Relaxed structures: MgV2Ga4

One point defect at a time was put into MgV2Ga4: Mg vacancy; Ga vacancy. The perfect cell has 28 atoms. Its lattice was held, and the atoms relaxed.

MgV2Ga4 (I4/mmm), relaxed in r2SCAN+SOC:
{"group": "I4/mmm", "cell": {"a": 6.455, "c": 5.172}, "sites": [["Ga", "8h", 0.2051, 0.2051, 0.5], ["Mg", "2a", 0, 0, 0], ["V", "4d", 0, 0.5, 0.25]]}

A neutral Mg vacancy in MgV2Ga4 (I4/mmm), 28-atom cell, relaxed in r2SCAN:
{"group": "I4/mmm", "cell": {"a": 9.131, "c": 10.34}, "sites": [["Ga", "8i", 0, 0.2544, 0], ["Ga", "8j", 0, 0.302, 0.5], ["Ga", "16n", 0, 0.2055, 0.2516], ["Mg", "2b", 0, 0, 0.5], ["Mg", "4d", 0, 0.5, 0.25], ["V", "16m", 0.2493, 0.2493, 0.3755]]}

A neutral Mg vacancy in MgV2Ga4 (I4/mmm), 28-atom cell, relaxed in PBEsol:
{"group": "I4/mmm", "cell": {"a": 9.093, "c": 10.292}, "sites": [["Ga", "8i", 0, 0.2521, 0], ["Ga", "8j", 0, 0.3038, 0.5], ["Ga", "16n", 0, 0.2054, 0.2516], ["Mg", "2b", 0, 0, 0.5], ["Mg", "4d", 0, 0.5, 0.25], ["V", "16m", 0.2492, 0.2492, 0.3756]]}

A neutral Mg vacancy in MgV2Ga4 (I4/mmm), 28-atom cell, relaxed in r2SCAN+SOC:
{"group": "I4/mmm", "cell": {"a": 9.129, "c": 10.344}, "sites": [["Ga", "8i", 0, 0.2543, 0], ["Ga", "8j", 0, 0.302, 0.5], ["Ga", "16n", 0, 0.2056, 0.2515], ["Mg", "2b", 0, 0, 0.5], ["Mg", "4d", 0, 0.5, 0.25], ["V", "16m", 0.2493, 0.2493, 0.3755]]}

A neutral Ga vacancy in MgV2Ga4 (I4/mmm), 28-atom cell, relaxed in r2SCAN:
{"group": "Imm2", "cell": {"a": 9.131, "b": 10.34, "c": 9.131}, "sites": [["Ga", "2a", 0, 0, 0.2674], ["Ga", "2b", 0, 0.5, 0.3164], ["Ga", "2b", 0, 0.5, 0.7097], ["Ga", "4c", 0.1974, 0, 0.5158], ["Ga", "4c", 0.25, 0.5, 0.5069], ["Ga", "4d", 0, 0.2493, 0.2147], ["Ga", "4d", 0, 0.2556, 0.8008], ["Ga", "8e", 0.206, 0.2506, 0.0088], ["Mg", "2a", 0, 0, 0.7752], ["Mg", "2b", 0, 0.5, 0.0134], ["Mg", "4d", 0, 0.2375, 0.5084], ["V", "8e", 0.2423, 0.3706, 0.2597], ["V", "8e", 0.2493, 0.1234, 0.2613]]}

A neutral Ga vacancy in MgV2Ga4 (I4/mmm), 28-atom cell, relaxed in PBEsol:
{"group": "Imm2", "cell": {"a": 9.093, "b": 10.292, "c": 9.093}, "sites": [["Ga", "2a", 0, 0, 0.266], ["Ga", "2b", 0, 0.5, 0.318], ["Ga", "2b", 0, 0.5, 0.7073], ["Ga", "4c", 0.1952, 0, 0.5162], ["Ga", "4c", 0.2497, 0, 0.0074], ["Ga", "4d", 0, 0.2484, 0.2136], ["Ga", "4d", 0, 0.2557, 0.8009], ["Ga", "8e", 0.2059, 0.2513, 0.0088], ["Mg", "2a", 0, 0, 0.7792], ["Mg", "2b", 0, 0.5, 0.0133], ["Mg", "4d", 0, 0.2445, 0.5076], ["V", "8e", 0.2418, 0.371, 0.2598], ["V", "8e", 0.2494, 0.123, 0.2614]]}

A neutral Ga vacancy in MgV2Ga4 (I4/mmm), 28-atom cell, relaxed in r2SCAN+SOC:
{"group": "Imm2", "cell": {"a": 9.129, "b": 10.344, "c": 9.129}, "sites": [["Ga", "2a", 0, 0, 0.2672], ["Ga", "2b", 0, 0.5, 0.3165], ["Ga", "2b", 0, 0.5, 0.7097], ["Ga", "4c", 0.1973, 0, 0.5159], ["Ga", "4c", 0.2498, 0, 0.0069], ["Ga", "4d", 0, 0.2492, 0.2146], ["Ga", "4d", 0, 0.2555, 0.8008], ["Ga", "8e", 0.206, 0.2505, 0.0089], ["Mg", "2a", 0, 0, 0.7753], ["Mg", "2b", 0, 0.5, 0.0135], ["Mg", "4d", 0, 0.2376, 0.5084], ["V", "8e", 0.2422, 0.3706, 0.2597], ["V", "8e", 0.2493, 0.1233, 0.2614]]}
